Relaxed structures from a DFT study of a 5-layer stack of BN in Ab Bc Cb Ba Ac stacking; sites lettered from the bottom, anions in capitals

They can include metastable forms, forms that only their symmetry keeps from distorting, and reference structures, such as a clean host or a free molecule. Many lattices were held, and may come from another functional.

A free-standing sheet (5 B and 5 N atoms), relaxed in r2SCAN+rVV10:
10
Lattice="2.1632 -1.2489 0 2.1632 1.2489 0 0 0 27" pbc="T T F"
N 0 0 6.953
B 1.442 0 6.955
N 1.442 0 10.232
B 2.884 0 10.232
B 1.442 0 13.505
N 2.884 0 13.505
B 0 0 16.766
N 1.442 0 16.766
N 0 0 20.044
B 2.884 0 20.043

A free-standing sheet (5 B and 5 N atoms), relaxed in rev-vdW-DF2:
10
Lattice="2.1726 -1.2544 0 2.1726 1.2544 0 0 0 27" pbc="T T F"
N 0 0 6.958
B 1.448 0 6.959
N 1.448 0 10.231
B 2.897 0 10.232
B 1.448 0 13.507
N 2.897 0 13.507
B 0 0 16.766
N 1.448 0 16.765
N 0 0 20.038
B 2.897 0 20.037

A free-standing sheet (5 B and 5 N atoms), relaxed in optB86b-vdW:
10
Lattice="2.1739 -1.2551 0 2.1739 1.2551 0 0 0 27" pbc="T T F"
N 0 0 6.983
B 1.449 0 6.985
N 1.449 0 10.243
B 2.899 0 10.244
B 1.449 0 13.507
N 2.899 0 13.507
B 0 0 16.754
N 1.449 0 16.753
N 0 0 20.012
B 2.899 0 20.012

A free-standing sheet (5 B and 5 N atoms), relaxed in LDA:
10
Lattice="2.156 -1.2447 0 2.156 1.2447 0 0 0 27" pbc="T T F"
N 0 0 7.026
B 1.437 0 7.029
N 1.437 0 10.256
B 2.875 0 10.257
B 1.437 0 13.51
N 2.875 0 13.51
B 0 0 16.739
N 1.437 0 16.738
N 0 0 19.968
B 2.875 0 19.966
